Relaxed structures: P63mc CdSe(0001)B on R-3m SnSb2Te4(0001)

4 cells of CdSe(0001)B on 4 of SnSb2Te4(0001), with [2-1-10] along [1-210]; the film is strained by +0.1% and +0.1% in the plane and +0.0% along its normal. The learned potential PET-MAD placed the film on the substrate, for up to three pairs of terminations. DFT then relaxed up to 6 Å on each side of the interface, with the rest of the substrate held and the rest of the film rigid, and the same atoms of each slab alone.

The interface (28 Cd, 16 Sb, 28 Se, 8 Sn and 32 Te atoms), relaxed in r2SCAN+rVV10:
112
Lattice="8.6659 0 0 -4.3329 7.5049 0 0 0 64" pbc="T T F"
Te 2.168 1.255 7.206
Te 6.501 1.255 7.206
Te 0.002 5.007 7.206
Te 4.335 5.007 7.206
Sb 0.004 0.007 8.871
Sb 4.337 0.007 8.871
Sb -2.162 3.759 8.871
Sb 2.171 3.759 8.871
Te -0.002 2.504 10.854
Te 4.331 2.504 10.854
Te -2.168 6.256 10.854
Te 2.165 6.256 10.854
Sn 2.167 1.251 12.727
Sn 6.499 1.251 12.727
Sn 0 5.003 12.727
Sn 4.333 5.003 12.727
Te 0 0 14.608
Te 4.333 0 14.608
Te -2.167 3.752 14.608
Te 2.166 3.752 14.608
Sb 0 2.502 16.583
Sb 4.333 2.502 16.583
Sb -2.167 6.254 16.583
Sb 2.167 6.254 16.583
Te 2.167 1.251 18.241
Te 6.499 1.251 18.241
Te 0 5.003 18.241
Te 4.333 5.003 18.241
Te 0 0 21.317
Te 4.333 0 21.317
Te -2.167 3.752 21.317
Te 2.166 3.752 21.317
Sb 0 2.502 22.975
Sb 4.333 2.502 22.975
Sb -2.167 6.254 22.975
Sb 2.167 6.254 22.975
Te 2.167 1.251 24.95
Te 6.499 1.251 24.95
Te 0 5.003 24.95
Te 4.333 5.003 24.95
Sn 0 0 26.831
Sn 4.333 0 26.831
Sn -2.167 3.752 26.831
Sn 2.166 3.752 26.831
Te 0.021 2.491 28.702
Te 4.351 2.504 28.717
Te -2.158 6.24 28.718
Te 2.185 6.246 28.72
Sb 4.271 5.049 30.545
Sb 2.137 1.272 30.728
Sb 6.479 1.274 30.744
Sb -0.026 5.016 30.742
Te -2.137 3.741 32.37
Te 2.184 3.746 32.361
Te -4.316 7.497 32.362
Te 0.022 7.495 32.399
Cd -0.046 2.561 34.33
Se 4.308 5.051 35.424
Se 6.553 1.345 35.619
Se 2.04 1.356 35.6
Se -0.026 4.962 35.619
Cd 4.29 0.059 36.362
Cd 2.271 3.887 36.584
Cd 6.338 3.881 36.585
Cd 4.299 7.396 36.585
Se 4.308 0.055 39.045
Se -0.023 0.047 39.205
Se -2.196 3.81 39.206
Se 2.149 3.81 39.205
Cd 2.144 1.304 40.023
Cd 6.477 1.304 40.023
Cd -0.022 5.056 40.023
Cd 4.311 5.056 40.023
Se 2.144 1.304 42.675
Se 6.477 1.304 42.675
Se -0.022 5.056 42.675
Se 4.311 5.056 42.675
Cd -0.022 0.053 43.547
Cd 4.311 0.053 43.547
Cd -2.188 3.806 43.547
Cd 2.144 3.806 43.547
Se -0.022 0.053 46.199
Se 4.311 0.053 46.199
Se -2.188 3.806 46.199
Se 2.144 3.806 46.199
Cd 2.144 1.304 47.07
Cd 6.477 1.304 47.07
Cd -0.022 5.056 47.07
Cd 4.311 5.056 47.07
Se 2.144 1.304 49.723
Se 6.477 1.304 49.723
Se -0.022 5.056 49.723
Se 4.311 5.056 49.723
Cd -0.022 0.053 50.594
Cd 4.311 0.053 50.594
Cd -2.188 3.806 50.594
Cd 2.144 3.806 50.594
Se 4.308 0.057 53.195
Se -0.024 0.078 53.26
Se -2.171 3.797 53.259
Se 2.129 3.796 53.26
Cd 4.313 5.061 54.087
Cd 2.191 1.278 54.169
Cd 6.429 1.278 54.166
Cd -0.02 5.112 54.159
Cd -0.035 0.249 56.792
Se 2.356 1.182 56.8
Se 6.242 1.18 56.797
Cd -2.02 3.715 56.786
Cd 1.979 3.725 56.786
Se 4.31 5.062 56.761
Se -0.025 5.328 56.789

The strained slab of P63mc CdSe(0001)B alone (28 Cd and 28 Se atoms), relaxed in r2SCAN+rVV10:
56
Lattice="8.6659 0 0 -4.3329 7.5049 0 0 0 35.84" pbc="T T F"
Cd -0.035 2.574 6.831
Se 4.31 5.07 7.626
Se 2.06 1.366 7.819
Se 6.549 1.361 7.832
Se -0.024 4.984 7.834
Cd 4.296 0.073 8.552
Cd 2.31 3.922 8.809
Cd 6.303 3.918 8.813
Cd 4.304 7.377 8.809
Se 4.307 0.066 11.241
Se -0.025 0.061 11.428
Se -2.196 3.821 11.431
Se 2.146 3.821 11.427
Cd 2.143 1.316 12.241
Cd 6.475 1.316 12.241
Cd -0.024 5.068 12.241
Cd 4.309 5.068 12.241
Se 2.143 1.316 14.894
Se 6.475 1.316 14.894
Se -0.024 5.068 14.894
Se 4.309 5.068 14.894
Cd -0.024 0.065 15.765
Cd 4.309 0.065 15.765
Cd -2.19 3.818 15.765
Cd 2.142 3.818 15.765
Se -0.024 0.065 18.417
Se 4.309 0.065 18.417
Se -2.19 3.818 18.417
Se 2.142 3.818 18.417
Cd 2.143 1.316 19.289
Cd 6.475 1.316 19.289
Cd -0.024 5.068 19.289
Cd 4.309 5.068 19.289
Se 2.143 1.316 21.941
Se 6.475 1.316 21.941
Se -0.024 5.068 21.941
Se 4.309 5.068 21.941
Cd -0.024 0.065 22.813
Cd 4.309 0.065 22.813
Cd -2.19 3.818 22.813
Cd 2.142 3.818 22.813
Se 4.306 0.069 25.414
Se -0.026 0.09 25.478
Se -2.173 3.809 25.477
Se 2.127 3.808 25.478
Cd 4.311 5.073 26.306
Cd 2.189 1.29 26.387
Cd 6.427 1.29 26.385
Cd -0.022 5.124 26.378
Cd -0.037 0.261 29.011
Se 2.354 1.194 29.018
Se 6.239 1.192 29.015
Cd -2.022 3.727 29.005
Cd 1.977 3.737 29.005
Se 4.308 5.074 28.979
Se -0.027 5.34 29.008

The interface (28 Cd, 16 Sb, 28 Se, 8 Sn and 32 Te atoms), relaxed in r2SCAN+rVV10:
112
Lattice="8.6659 0 0 -4.3329 7.5049 0 0 0 67.2" pbc="T T F"
Te 2.168 1.255 7.015
Te 6.501 1.255 7.015
Te 0.002 5.007 7.015
Te 4.335 5.007 7.015
Sb 0.004 0.007 8.681
Sb 4.337 0.007 8.681
Sb -2.162 3.759 8.681
Sb 2.171 3.759 8.681
Te -0.002 2.504 10.664
Te 4.331 2.504 10.664
Te -2.168 6.256 10.664
Te 2.165 6.256 10.664
Sn 2.167 1.251 12.537
Sn 6.499 1.251 12.537
Sn 0 5.003 12.537
Sn 4.333 5.003 12.537
Te 0 0 14.418
Te 4.333 0 14.418
Te -2.167 3.752 14.418
Te 2.166 3.752 14.418
Sb 0 2.502 16.393
Sb 4.333 2.502 16.393
Sb -2.167 6.254 16.393
Sb 2.167 6.254 16.393
Te 2.167 1.251 18.05
Te 6.499 1.251 18.05
Te 0 5.003 18.05
Te 4.333 5.003 18.05
Te 0 0 21.127
Te 4.333 0 21.127
Te -2.167 3.752 21.127
Te 2.166 3.752 21.127
Sb 0 2.502 22.785
Sb 4.333 2.502 22.785
Sb -2.167 6.254 22.785
Sb 2.167 6.254 22.785
Te 2.167 1.251 24.76
Te 6.499 1.251 24.76
Te 0 5.003 24.76
Te 4.333 5.003 24.76
Sn 0 0 26.64
Sn 4.333 0 26.64
Sn -2.167 3.752 26.64
Sn 2.166 3.752 26.64
Te 0.001 2.487 28.521
Te 4.356 2.49 28.53
Te -2.153 6.249 28.501
Te 2.182 6.263 28.521
Sb 2.128 1.266 30.506
Sb 6.452 1.28 30.5
Sb -0.037 5.027 30.478
Sb 4.301 5.032 30.504
Te 2.177 3.752 32.14
Te -2.152 3.791 32.155
Te -4.289 7.484 32.173
Te -0.026 7.478 32.158
Se -0.042 2.46 34.936
Se 2.202 6.347 34.935
Se 4.444 2.462 34.954
Cd 2.196 1.751 35.98
Cd 0.454 4.765 35.97
Cd 3.94 4.767 35.977
Cd 6.537 1.254 36.051
Se 2.192 1.265 38.584
Se 0.018 5.031 38.572
Se 4.368 5.032 38.578
Se 6.527 1.272 38.689
Cd 0.035 2.531 39.474
Cd 4.354 2.53 39.473
Cd -2.136 6.276 39.478
Cd 2.193 6.265 39.473
Se 0.021 2.528 42.123
Se 4.354 2.528 42.123
Se -2.146 6.281 42.123
Se 2.187 6.281 42.123
Cd 2.187 1.278 42.994
Cd 6.52 1.278 42.994
Cd 0.021 5.03 42.994
Cd 4.354 5.03 42.994
Se 2.187 1.278 45.646
Se 6.52 1.278 45.646
Se 0.021 5.03 45.646
Se 4.354 5.03 45.646
Cd 0.021 2.528 46.518
Cd 4.354 2.528 46.518
Cd -2.146 6.281 46.518
Cd 2.187 6.281 46.518
Se 0.021 2.528 49.17
Se 4.354 2.528 49.17
Se -2.146 6.281 49.17
Se 2.187 6.281 49.17
Cd 2.187 1.278 50.042
Cd 6.52 1.278 50.042
Cd 0.021 5.03 50.042
Cd 4.354 5.03 50.042
Se 2.187 1.278 52.694
Se 6.52 1.278 52.694
Se 0.021 5.03 52.694
Se 4.354 5.03 52.694
Cd 0.047 2.515 53.521
Cd 4.328 2.513 53.53
Cd -2.144 6.311 53.519
Cd 2.189 6.282 53.539
Se 0.189 2.429 56.205
Se 4.167 2.426 56.222
Se -2.149 6.488 56.203
Cd 6.515 1.403 56.324
Cd -0.1 4.966 56.319
Cd 4.462 4.97 56.321
Se 2.179 6.279 56.259
Cd 2.176 1.28 57.816
Se 2.052 1.243 60.219

The strained slab of P63mc CdSe(0001)B alone (28 Cd and 28 Se atoms), relaxed in r2SCAN+rVV10:
56
Lattice="8.6659 0 0 -4.3329 7.5049 0 0 0 38.4" pbc="T T F"
Se -0.038 2.496 6.549
Se 2.191 6.365 6.549
Se 4.428 2.493 6.551
Cd 2.193 1.809 7.626
Cd 0.483 4.772 7.626
Cd 3.901 4.772 7.62
Cd 6.527 1.285 7.65
Se 2.194 1.276 10.22
Se 0.023 5.038 10.22
Se 4.365 5.039 10.216
Se 6.527 1.283 10.3
Cd 0.031 2.533 11.107
Cd 4.362 2.535 11.107
Cd -2.138 6.284 11.107
Cd 2.197 6.285 11.107
Se 0.023 2.537 13.756
Se 4.356 2.537 13.756
Se -2.143 6.289 13.756
Se 2.19 6.289 13.756
Cd 2.19 1.286 14.627
Cd 6.522 1.286 14.627
Cd 0.023 5.039 14.627
Cd 4.356 5.039 14.627
Se 2.19 1.286 17.279
Se 6.522 1.286 17.279
Se 0.023 5.039 17.279
Se 4.356 5.039 17.279
Cd 0.023 2.537 18.151
Cd 4.356 2.537 18.151
Cd -2.143 6.289 18.151
Cd 2.19 6.289 18.151
Se 0.023 2.537 20.803
Se 4.356 2.537 20.803
Se -2.143 6.289 20.803
Se 2.19 6.289 20.803
Cd 2.19 1.286 21.675
Cd 6.522 1.286 21.675
Cd 0.023 5.039 21.675
Cd 4.356 5.039 21.675
Se 2.19 1.286 24.327
Se 6.522 1.286 24.327
Se 0.023 5.039 24.327
Se 4.356 5.039 24.327
Cd 0.05 2.523 25.154
Cd 4.33 2.522 25.163
Cd -2.142 6.32 25.152
Cd 2.191 6.291 25.172
Se 0.191 2.438 27.838
Se -2.147 6.497 27.836
Se 4.169 2.435 27.855
Se 2.181 6.287 27.892
Cd 6.517 1.412 27.957
Cd -0.097 4.975 27.952
Cd 4.464 4.978 27.954
Cd 2.178 1.288 29.449
Se 2.054 1.252 31.852
